Relaxed structures: Ca0.5Pb0.5HfO3/La0.5Bi0.5Lu0.5Y0.5O3 on BaSnO3(001)

Each layer is strained to the substrate's lattice, and an alloy is one ordered cell. In a superlattice, the layers' middles were held while the interfaces relaxed.

Bulk La0.5Bi0.5Lu0.5Y0.5O3, strained in its (001) plane, started from a⁻a⁻c⁺ tilts (La0.5Bi0.5Lu0.5Y0.5O3), relaxed in r2SCAN:
{"group": "P-1", "cell": {"a": 5.842, "b": 5.842, "c": 8.557, "alpha": 90.05, "beta": 90.16, "gamma": 90.0}, "sites": [["Bi", "2i", 0.47, 0.9859, 0.7504], ["La", "2i", 0.0426, 0.4923, 0.2505], ["Lu", "1a", 0, 0, 0], ["Lu", "1h", 0.5, 0.5, 0.5], ["O", "2i", 0.0416, 0.1184, 0.7529], ["O", "2i", 0.1786, 0.6799, 0.9464], ["O", "2i", 0.1823, 0.6732, 0.5532], ["O", "2i", 0.3109, 0.1838, 0.0758], ["O", "2i", 0.3134, 0.1919, 0.4224], ["O", "2i", 0.4551, 0.6361, 0.2529], ["Y", "1b", 0, 0, 0.5], ["Y", "1e", 0.5, 0.5, 0]]}

Bulk La0.5Bi0.5Lu0.5Y0.5O3, strained in its (001) plane, started from a⁻a⁻c⁻ tilts (La0.5Bi0.5Lu0.5Y0.5O3), relaxed in r2SCAN:
{"group": "P-1", "cell": {"a": 5.842, "b": 5.842, "c": 8.735, "alpha": 90.24, "beta": 90.46, "gamma": 90.0}, "sites": [["Bi", "2i", 0.0048, 0.5705, 0.7806], ["La", "2i", 0.495, 0.0063, 0.2748], ["Lu", "1a", 0, 0, 0], ["Lu", "1h", 0.5, 0.5, 0.5], ["O", "2i", 0.1035, 0.9561, 0.7572], ["O", "2i", 0.17, 0.677, 0.0275], ["O", "2i", 0.2199, 0.285, 0.4164], ["O", "2i", 0.2998, 0.1935, 0.0768], ["O", "2i", 0.3235, 0.819, 0.4774], ["O", "2i", 0.3914, 0.4528, 0.7477], ["Y", "1b", 0, 0, 0.5], ["Y", "1e", 0.5, 0.5, 0]]}

A superlattice of the two layers (6 Bi, 5 Ca, 11 Hf, 7 La, 6 Lu, 72 O, 6 Pb and 7 Y atoms), relaxed in r2SCAN:
120
Lattice="5.842 0 0 0 5.842 0 0.0231 0.0797 49.8099" pbc="T T T"
O 4.852 3.953 0.185
O 3.965 0.878 0.324
Pb 0.01 2.842 2.006
O 2.441 3.23 2.044
O 0.54 5.841 1.953
Ca 2.899 5.617 2.123
O 4.133 1.22 3.628
O 4.56 4.22 3.648
Hf 5.833 0.009 3.992
Hf 2.945 2.916 4.004
O 1.32 1.608 4.335
O 1.689 4.62 4.403
Ca 2.867 0.225 5.998
O 3.372 2.705 6.008
Pb 0.116 3.044 5.997
O 5.278 5.825 5.995
O 1.313 1.607 7.647
O 1.675 4.592 7.59
Hf 2.921 2.921 8
Hf 5.842 5.842 8
O 4.167 1.25 8.411
O 4.529 4.235 8.353
Pb 5.737 2.819 10
O 2.473 3.154 10
Ca 2.975 5.62 10
O 0.573 5.848 10
O 4.167 1.25 11.59
O 4.529 4.235 11.647
Hf 2.921 2.921 12.001
Hf 5.842 5.842 12.001
O 1.313 1.607 12.354
O 1.675 4.592 12.411
Ca 2.867 0.222 14.001
O 3.369 2.688 14.001
Pb 0.105 3.023 14.001
O 5.269 5.836 14.001
O 1.31 1.611 15.643
O 1.678 4.597 15.592
Hf 2.921 2.923 15.997
Hf 5.841 5.847 15.999
O 4.532 4.231 16.349
O 4.164 1.249 16.406
Pb 5.744 2.833 17.99
O 2.454 3.143 17.989
Ca 2.966 5.626 17.985
O 0.571 5.859 17.994
O 4.151 1.253 19.595
O 4.494 4.271 19.593
Hf 2.923 2.947 19.992
Hf 5.818 5.848 19.995
O 1.31 1.613 20.373
O 1.683 4.618 20.376
O 3.42 2.728 21.975
O 5.26 5.805 21.985
La 2.874 0.238 22.083
Pb 0.091 2.997 22.072
O 1.198 1.705 23.596
O 1.899 4.789 23.723
Y 2.921 2.909 24.178
Lu 0.041 5.825 24.177
O 3.991 1.006 24.54
O 4.802 4.003 24.8
O 0.702 0.225 26.281
Bi 5.783 2.75 26.301
O 2.133 3.2 26.336
La 2.981 5.603 26.278
O 4.73 4.025 27.763
O 3.939 1.078 27.96
Lu 2.934 2.939 28.435
Y 5.85 5.856 28.432
O 1.911 4.787 28.899
O 1.13 1.848 29.089
O 3.73 2.681 30.54
La 2.884 0.275 30.561
Bi 0.096 3.125 30.564
O 5.155 5.62 30.59
O 1.082 1.845 32.049
O 1.879 4.828 32.238
Y 2.93 2.952 32.697
Lu 5.851 5.873 32.697
O 3.981 1.075 33.156
O 4.777 4.058 33.345
O 0.702 0.28 34.811
Bi 5.77 2.782 34.833
La 2.977 5.63 34.84
O 2.137 3.22 34.861
O 4.733 4.052 36.311
O 3.945 1.106 36.52
Lu 2.933 2.964 36.975
Y 5.854 5.885 36.975
O 1.922 4.821 37.43
O 1.134 1.876 37.639
La 2.89 0.298 39.11
O 3.73 2.708 39.089
Bi 0.097 3.145 39.117
O 5.165 5.648 39.139
O 1.087 1.862 40.6
O 1.884 4.846 40.79
Y 2.931 2.966 41.25
Lu 5.857 5.892 41.252
O 3.987 1.092 41.713
O 4.78 4.077 41.9
O 0.709 0.288 43.365
Bi 5.763 2.8 43.386
O 2.13 3.225 43.405
La 2.985 5.63 43.394
O 4.729 4.06 44.869
O 3.95 1.098 45.072
Lu 2.92 2.948 45.521
Y 0.027 5.9 45.515
O 1.919 4.813 45.965
O 1.179 1.834 46.241
La 2.861 0.278 47.638
O 3.708 2.689 47.606
Bi 0.073 3.161 47.743
O 5.203 5.693 47.717
O 1.064 1.74 49.209
O 1.684 4.739 49.218
Hf 5.784 5.871 49.748
Y 2.967 2.948 49.754
